Relaxed structures from a DFT study of ZrCp(NMe2)3 adsorbed on 4H-SiC(0001), with one H on each top Si atom

They can include metastable forms and reference structures, such as a clean host or a free molecule. Learned potentials proposed many of the starting structures, and made any amorphous part.

A slab (C59H47N3Si48Zr), relaxed in r2SCAN+rVV10 with the first 36 atoms held:
158
Lattice="10.6518 0 0 -5.3259 9.2248 0 0 0 35" pbc="T T F"
H 0 0 5
H 5.326 0 5
H 2.663 1.537 5
H 7.989 1.537 5
H 0 3.075 5
H 5.326 3.075 5
H -2.663 4.612 5
H 2.663 4.612 5
H 0 6.15 5
H 5.326 6.15 5
H -2.663 7.687 5
H 2.663 7.687 5
C 0 0 6.098
C 5.326 0 6.098
C 2.663 1.537 6.098
C 7.989 1.537 6.098
C 0 3.075 6.098
C 5.326 3.075 6.098
C -2.663 4.612 6.098
C 2.663 4.612 6.098
C 0 6.15 6.098
C 5.326 6.15 6.098
C -2.663 7.687 6.098
C 2.663 7.687 6.098
Si 3.551 0 6.729
Si 8.877 0 6.729
Si 0.888 1.537 6.729
Si 6.213 1.537 6.729
Si -1.775 3.075 6.729
Si 3.551 3.075 6.729
Si 0.888 4.612 6.729
Si 6.213 4.612 6.729
Si -1.775 6.15 6.729
Si 3.551 6.15 6.729
Si -4.438 7.687 6.729
Si 0.888 7.687 6.729
C 3.551 0 8.617
C 8.877 0 8.617
C 0.888 1.538 8.617
C 6.213 1.538 8.617
C -1.775 3.075 8.617
C 3.551 3.075 8.617
C 0.888 4.612 8.616
C 6.214 4.612 8.617
C -1.775 6.15 8.617
C 3.551 6.15 8.617
C -4.438 7.687 8.617
C 0.888 7.688 8.617
Si 0.001 0 9.246
Si 5.326 0 9.246
Si 2.663 1.537 9.247
Si 7.989 1.538 9.246
Si 0.001 3.075 9.245
Si 5.326 3.075 9.246
Si -2.663 4.612 9.246
Si 2.663 4.612 9.246
Si 0 6.15 9.245
Si 5.326 6.15 9.246
Si -2.663 7.687 9.246
Si 2.663 7.688 9.246
C 0.001 0 11.129
C 5.326 0.001 11.129
C 2.663 1.537 11.131
C 7.989 1.538 11.129
C 0.001 3.075 11.128
C 5.326 3.075 11.13
C -2.663 4.613 11.13
C 2.663 4.612 11.129
C 0 6.15 11.128
C 5.326 6.15 11.129
C -2.664 7.687 11.129
C 2.663 7.688 11.129
Si 1.776 0 11.766
Si 7.101 0.001 11.764
Si -0.887 1.538 11.761
Si 4.438 1.537 11.766
Si 1.776 3.075 11.766
Si 7.101 3.075 11.764
Si -0.888 4.612 11.763
Si 4.438 4.612 11.764
Si -3.551 6.15 11.765
Si 1.775 6.15 11.763
Si -0.888 7.688 11.761
Si 4.438 7.688 11.761
C -0.888 7.687 13.649
C 1.776 -0.001 13.66
C 7.1 0.001 13.658
C -0.886 1.539 13.651
C 4.438 1.537 13.66
C 1.776 3.075 13.659
C 7.101 3.075 13.657
C -0.888 4.612 13.655
C 4.437 4.613 13.655
C -3.551 6.15 13.659
C 1.776 6.151 13.656
C 4.438 7.688 13.652
Si 10.649 0.001 14.269
Si 2.663 1.537 14.279
Si 7.992 1.538 14.271
Si 0 3.075 14.272
Si 5.325 3.077 14.273
Si -2.662 4.612 14.273
Si 2.663 4.613 14.276
Si -0.002 6.152 14.266
Si 5.323 6.151 14.271
Si -2.659 7.686 14.277
Si 2.664 7.689 14.268
Si -0.002 9.222 14.277
H 10.633 0.005 15.759
H 2.664 1.536 15.771
H 8.01 1.541 15.759
H -0.004 3.076 15.764
H 5.322 3.086 15.764
H -2.656 4.607 15.765
H 2.662 4.617 15.767
H -0.008 6.157 15.755
H 5.31 6.153 15.761
H -2.637 7.682 15.767
H 2.673 7.693 15.759
H -0.016 9.203 15.766
H 6.282 1.537 17.372
H 6.937 6.213 17.448
H -3.919 8.66 17.473
H 1.408 7.022 17.562
H -0.604 5.29 17.886
H 7.009 0.036 17.953
C 6.465 0.927 18.269
H 4.182 2.343 18.337
C -3.421 6.273 18.507
C 1.013 6.683 18.508
C -3.593 8.643 18.523
H 2.245 0.366 18.716
H -2.798 5.408 18.733
C -0.045 5.765 18.679
N -2.732 7.507 18.799
N 5.228 0.592 18.936
H 7.131 1.52 18.919
H 6.304 6.184 19.096
H -4.5 8.624 19.148
C 4.511 1.82 19.249
Zr -0.907 8.019 19.623
H 5.152 2.52 19.809
C 1.456 7.087 19.792
H 3.632 1.621 19.866
H 2.247 7.793 19.997
C -0.263 5.601 20.066
H -1.016 4.976 20.525
C 0.669 6.415 20.756
H -3.469 7.699 21.467
N -1.599 8.639 21.468
H 5.529 0.432 21.827
H 0.754 6.513 21.828
C -2.797 8.214 22.155
C 4.627 0.115 22.359
H -3.338 9.074 22.581
H 4.155 1.018 22.775
H -2.576 7.532 22.992
H -0.387 8.716 23.212

A slab (C59H47N3Si48Zr), relaxed in r2SCAN+rVV10 with the first 36 atoms held:
158
Lattice="10.6518 0 0 -5.3259 9.2248 0 0 0 35" pbc="T T F"
H 0 0 5
H 5.326 0 5
H 2.663 1.537 5
H 7.989 1.537 5
H 0 3.075 5
H 5.326 3.075 5
H -2.663 4.612 5
H 2.663 4.612 5
H 0 6.15 5
H 5.326 6.15 5
H -2.663 7.687 5
H 2.663 7.687 5
C 0 0 6.098
C 5.326 0 6.098
C 2.663 1.537 6.098
C 7.989 1.537 6.098
C 0 3.075 6.098
C 5.326 3.075 6.098
C -2.663 4.612 6.098
C 2.663 4.612 6.098
C 0 6.15 6.098
C 5.326 6.15 6.098
C -2.663 7.687 6.098
C 2.663 7.687 6.098
Si 3.551 0 6.729
Si 8.877 0 6.729
Si 0.888 1.537 6.729
Si 6.213 1.537 6.729
Si -1.775 3.075 6.729
Si 3.551 3.075 6.729
Si 0.888 4.612 6.729
Si 6.213 4.612 6.729
Si -1.775 6.15 6.729
Si 3.551 6.15 6.729
Si -4.438 7.687 6.729
Si 0.888 7.687 6.729
C 3.551 0 8.617
C 8.877 0 8.617
C 0.888 1.537 8.617
C 6.214 1.537 8.617
C -1.775 3.075 8.617
C 3.551 3.075 8.617
C 0.888 4.612 8.617
C 6.214 4.612 8.617
C -1.775 6.15 8.617
C 3.551 6.15 8.617
C -4.438 7.687 8.617
C 0.888 7.687 8.617
Si 0 0 9.246
Si 5.326 0 9.246
Si 2.663 1.538 9.246
Si 7.989 1.538 9.246
Si 0 3.075 9.247
Si 5.326 3.075 9.246
Si -2.663 4.613 9.246
Si 2.663 4.612 9.246
Si 0 6.15 9.245
Si 5.326 6.15 9.246
Si -2.663 7.687 9.245
Si 2.663 7.687 9.246
C 0 0 11.13
C 5.325 0 11.129
C 2.664 1.538 11.13
C 7.99 1.538 11.129
C 0 3.075 11.131
C 5.326 3.075 11.13
C -2.663 4.613 11.129
C 2.663 4.612 11.129
C 0 6.149 11.129
C 5.326 6.15 11.129
C -2.663 7.687 11.128
C 2.663 7.687 11.129
Si 1.776 0.001 11.763
Si 7.101 0.001 11.762
Si -0.887 1.537 11.766
Si 4.438 1.538 11.767
Si 1.776 3.075 11.766
Si 7.102 3.075 11.763
Si -0.888 4.612 11.765
Si 4.438 4.613 11.763
Si 1.775 6.149 11.762
Si -3.551 6.15 11.764
Si -0.888 7.687 11.762
Si 4.438 7.688 11.765
C 1.777 0.001 13.652
C 7.101 0.001 13.652
C -0.887 1.537 13.661
C 4.439 1.538 13.662
C 1.776 3.075 13.659
C 7.103 3.076 13.654
C -0.888 4.612 13.658
C 4.438 4.614 13.653
C 1.774 6.149 13.653
C -3.551 6.15 13.656
C -0.888 7.686 13.654
C 4.437 7.688 13.659
Si 0.004 -0.001 14.276
Si 2.662 1.536 14.28
Si 7.987 1.537 14.273
Si 0.001 3.075 14.277
Si 5.328 3.079 14.27
Si -2.663 4.613 14.274
Si 2.663 4.613 14.272
Si 0 6.15 14.271
Si 5.326 6.15 14.272
Si -2.664 7.689 14.27
Si 2.659 7.687 14.268
Si 0.001 9.223 14.27
H 2.652 1.529 15.772
H 7.977 1.535 15.764
H 0.002 3.077 15.768
H 5.338 3.099 15.759
H -2.663 4.613 15.765
H 2.667 4.617 15.764
H 5.326 6.146 15.764
H 0.001 6.151 15.763
H -2.67 7.697 15.76
H 2.639 7.686 15.757
H -5.3 9.218 15.765
H 0.008 9.208 15.759
H 4.595 1.785 17.356
H 4.099 7.992 17.393
H 9.74 1.171 17.525
H -1.205 7.513 17.69
H -3.611 6.353 17.775
H 2.63 3.173 18.07
H 4.963 0.302 18.243
C 4.573 1.313 18.35
C 4.452 7.916 18.432
C -0.561 1.038 18.559
C -3.026 6.656 18.63
H 4.896 6.93 18.563
C -1.758 7.272 18.586
H 0.133 1.855 18.772
N 5.39 8.966 18.751
N 3.241 1.314 18.909
H 5.273 1.883 18.983
C 2.782 2.687 19.047
H 3.556 7.971 19.071
H 9.218 1.168 19.219
H 1.846 2.74 19.606
H 3.52 3.292 19.598
Zr -3.365 9.037 19.584
C -1.348 7.532 19.917
C -3.405 6.533 19.988
H -0.429 8.012 20.218
H 6.321 6.117 20.358
C -2.364 7.069 20.785
H 10.087 0.004 21.424
N 1.431 0.638 21.404
H 3.369 1.369 21.745
H -2.355 7.127 21.863
C 0.185 0.416 22.103
C 2.434 1.197 22.285
H -0.211 1.354 22.521
H 2.106 2.161 22.703
H -5.024 8.94 22.947
H 2.653 0.536 23.14

A slab (C59H47N3Si48Zr), relaxed in r2SCAN+rVV10 with the first 36 atoms held:
158
Lattice="10.6518 0 0 -5.3259 9.2248 0 0 0 35" pbc="T T F"
H 0 0 5
H 5.326 0 5
H 2.663 1.537 5
H 7.989 1.537 5
H 0 3.075 5
H 5.326 3.075 5
H -2.663 4.612 5
H 2.663 4.612 5
H 0 6.15 5
H 5.326 6.15 5
H -2.663 7.687 5
H 2.663 7.687 5
C 0 0 6.098
C 5.326 0 6.098
C 2.663 1.537 6.098
C 7.989 1.537 6.098
C 0 3.075 6.098
C 5.326 3.075 6.098
C -2.663 4.612 6.098
C 2.663 4.612 6.098
C 0 6.15 6.098
C 5.326 6.15 6.098
C -2.663 7.687 6.098
C 2.663 7.687 6.098
Si 3.551 0 6.729
Si 8.877 0 6.729
Si 0.888 1.537 6.729
Si 6.213 1.537 6.729
Si -1.775 3.075 6.729
Si 3.551 3.075 6.729
Si 0.888 4.612 6.729
Si 6.213 4.612 6.729
Si -1.775 6.15 6.729
Si 3.551 6.15 6.729
Si -4.438 7.687 6.729
Si 0.888 7.687 6.729
C 3.551 0 8.617
C 8.877 0 8.617
C 0.888 1.537 8.617
C 6.214 1.538 8.617
C -1.775 3.075 8.617
C 3.551 3.075 8.617
C 0.888 4.612 8.617
C 6.214 4.612 8.616
C 3.551 6.15 8.617
C -1.775 6.15 8.617
C -4.438 7.687 8.617
C 0.888 7.688 8.617
Si 0 0 9.246
Si 5.326 0 9.246
Si 2.663 1.538 9.246
Si 7.989 1.538 9.245
Si 0.001 3.075 9.246
Si 5.326 3.075 9.246
Si -2.663 4.612 9.245
Si 2.663 4.612 9.247
Si 5.326 6.149 9.245
Si 0.001 6.15 9.246
Si -2.663 7.687 9.246
Si 2.663 7.687 9.246
C 0 0 11.129
C 5.326 0 11.129
C 2.663 1.538 11.13
C 7.99 1.538 11.129
C 0.001 3.075 11.129
C 5.326 3.075 11.13
C -2.663 4.612 11.128
C 2.663 4.613 11.131
C 5.326 6.149 11.128
C 0.001 6.151 11.129
C -2.662 7.688 11.129
C 2.663 7.687 11.129
Si 1.776 0 11.764
Si 7.102 0 11.762
Si -0.887 1.538 11.764
Si 4.438 1.538 11.764
Si 1.775 3.075 11.766
Si 7.101 3.075 11.763
Si -0.887 4.613 11.761
Si 4.438 4.612 11.766
Si 1.775 6.15 11.766
Si -3.551 6.15 11.762
Si -0.887 7.688 11.765
Si 4.438 7.686 11.761
C -0.888 4.613 13.649
C 1.775 0 13.657
C 7.102 0 13.652
C -0.886 1.538 13.658
C 4.439 1.539 13.656
C 1.775 3.075 13.659
C 7.102 3.075 13.656
C 4.438 4.612 13.659
C -3.551 6.15 13.654
C 1.775 6.15 13.66
C -0.887 7.688 13.659
C 4.439 7.685 13.651
Si 5.328 0.002 14.271
Si 2.664 1.538 14.274
Si 7.99 1.537 14.268
Si -0.001 3.079 14.276
Si 5.327 3.075 14.276
Si -2.66 4.613 14.266
Si 2.663 4.613 14.278
Si -0.003 6.147 14.276
Si 5.326 6.15 14.273
Si -2.664 7.687 14.273
Si 2.665 7.689 14.27
Si 5.325 9.221 14.271
H 5.338 0.013 15.761
H 2.669 1.535 15.765
H 7.988 1.528 15.76
H -0.009 3.101 15.766
H 5.33 3.074 15.767
H -2.651 4.617 15.754
H 2.662 4.612 15.77
H -0.018 6.131 15.766
H 5.328 6.154 15.764
H -2.67 7.684 15.764
H 2.674 7.7 15.76
H 5.319 9.203 15.759
H 0.684 1.467 17.404
H -0.723 7.825 17.445
H 1.461 6.708 17.494
H 7.902 3.029 17.571
H -3.155 5.656 17.854
H 9.666 1.64 17.951
C 0.051 1.63 18.288
H 2.453 2.833 18.395
C 7.816 3.557 18.509
C 1.264 6.441 18.542
C -0.839 7.545 18.503
C 7.596 4.942 18.658
H 1.796 5.505 18.74
H -1.906 7.473 18.718
N -0.157 6.31 18.805
H 0.191 0.75 18.939
N 0.406 2.855 18.966
H -0.433 8.381 19.096
H 1.722 7.221 19.171
C 1.823 2.821 19.299
Zr -0.698 4.496 19.635
C 7.911 2.985 19.802
H 2.076 1.905 19.856
H 2.105 3.669 19.925
H 8.088 1.943 20.024
C 7.558 5.234 20.041
H -3.23 6.21 20.485
C 7.747 4.022 20.75
N 0.178 4.768 21.486
H 0.386 6.849 21.469
H 7.774 3.913 21.824
H 0.078 2.702 21.857
C 0.463 6.011 22.163
C 0.291 3.638 22.383
H 1.479 6.01 22.588
H 1.307 3.557 22.8
H -0.23 6.196 23
H -0.403 3.712 23.237

A slab (C59H47N3Si48Zr), relaxed in r2SCAN+rVV10 with the first 36 atoms held:
158
Lattice="10.6518 0 0 -5.3259 9.2248 0 0 0 35" pbc="T T F"
H 0 0 5
H 5.326 0 5
H 2.663 1.537 5
H 7.989 1.537 5
H 0 3.075 5
H 5.326 3.075 5
H -2.663 4.612 5
H 2.663 4.612 5
H 0 6.15 5
H 5.326 6.15 5
H -2.663 7.687 5
H 2.663 7.687 5
C 0 0 6.098
C 5.326 0 6.098
C 2.663 1.537 6.098
C 7.989 1.537 6.098
C 0 3.075 6.098
C 5.326 3.075 6.098
C -2.663 4.612 6.098
C 2.663 4.612 6.098
C 0 6.15 6.098
C 5.326 6.15 6.098
C -2.663 7.687 6.098
C 2.663 7.687 6.098
Si 3.551 0 6.729
Si 8.877 0 6.729
Si 0.888 1.537 6.729
Si 6.213 1.537 6.729
Si -1.775 3.075 6.729
Si 3.551 3.075 6.729
Si 0.888 4.612 6.729
Si 6.213 4.612 6.729
Si -1.775 6.15 6.729
Si 3.551 6.15 6.729
Si -4.438 7.687 6.729
Si 0.888 7.687 6.729
C 3.551 0 8.617
C 8.877 0 8.617
C 0.888 1.537 8.617
C 6.214 1.537 8.617
C -1.775 3.075 8.617
C 3.551 3.075 8.617
C 0.888 4.612 8.617
C 6.214 4.612 8.617
C -1.775 6.15 8.617
C 3.551 6.15 8.617
C -4.438 7.687 8.617
C 0.888 7.687 8.617
Si 0 0 9.246
Si 5.327 0 9.246
Si 2.663 1.537 9.246
Si 7.989 1.537 9.246
Si 0 3.075 9.246
Si 5.327 3.075 9.246
Si -2.663 4.612 9.246
Si 2.663 4.612 9.245
Si 0 6.149 9.246
Si 5.326 6.15 9.246
Si -2.663 7.687 9.245
Si 2.663 7.688 9.246
C 0.001 0 11.129
C 5.327 0 11.13
C 2.664 1.537 11.129
C 7.989 1.538 11.13
C 0.001 3.075 11.129
C 5.327 3.075 11.13
C -2.662 4.612 11.129
C 2.663 4.612 11.128
C 0.001 6.149 11.129
C 5.326 6.15 11.129
C -2.663 7.687 11.128
C 2.664 7.688 11.129
Si 1.776 0 11.764
Si 7.102 0 11.766
Si -0.887 1.537 11.764
Si 4.439 1.537 11.764
Si 1.776 3.075 11.764
Si 7.102 3.075 11.765
Si -0.888 4.612 11.765
Si 4.438 4.612 11.762
Si -3.55 6.149 11.764
Si 1.777 6.15 11.762
Si -0.888 7.687 11.761
Si 4.439 7.688 11.764
C 1.776 0 13.657
C 7.101 0 13.659
C -0.887 1.536 13.655
C 4.439 1.537 13.657
C 1.777 3.075 13.656
C 7.103 3.076 13.657
C -0.887 4.611 13.657
C 4.438 4.613 13.653
C -3.55 6.149 13.655
C 1.778 6.15 13.653
C -0.889 7.686 13.651
C 4.438 7.688 13.656
Si 0 0 14.273
Si 2.664 1.538 14.273
Si 7.991 1.539 14.275
Si 0.001 3.073 14.273
Si 5.327 3.077 14.27
Si -2.662 4.613 14.281
Si 2.664 4.613 14.271
Si 5.327 6.15 14.268
Si 0.002 6.15 14.266
Si -2.664 7.686 14.271
Si 2.664 7.687 14.276
Si -0.002 9.221 14.271
H 2.666 1.538 15.765
H 8 1.547 15.765
H 0.002 3.065 15.763
H 5.326 3.085 15.759
H -2.662 4.618 15.774
H 2.664 4.614 15.764
H 0.011 6.157 15.754
H 5.325 6.151 15.758
H -2.667 7.686 15.762
H 2.664 7.685 15.767
H -5.326 9.223 15.765
H -0.015 9.206 15.761
H 6.296 1.228 17.383
H -0.202 4.724 17.525
H 4.819 4.611 17.638
H -1.098 7.004 17.589
H 6.242 6.858 17.922
H 5.172 2.383 18.107
H 8.615 1.068 18.243
C 5.998 1.707 18.327
C -0.534 4.603 18.566
C 5.118 5.055 18.577
C -1.406 6.814 18.628
H -0.745 3.539 18.712
C 5.863 6.244 18.726
H -2.272 7.44 18.841
N 7.108 2.4 18.939
N -1.699 5.419 18.855
H 5.617 0.902 18.977
C 8.183 1.45 19.182
H 0.317 4.866 19.215
H -0.577 7.156 19.268
Zr 7.368 4.349 19.645
H 7.817 0.576 19.745
H 8.985 1.899 19.772
C 4.843 4.544 19.869
H 4.301 3.637 20.093
C 6.053 6.47 20.109
H -4.055 7.291 20.554
C 5.418 5.421 20.817
N 8.231 3.914 21.472
H -0.953 5.405 21.498
H 6.865 2.352 21.801
H 5.388 5.306 21.891
C -1.417 4.683 22.172
C 7.616 2.934 22.343
H -0.625 4.032 22.574
H 8.362 2.226 22.737
H -1.838 5.235 23.027
H 7.124 3.399 23.212
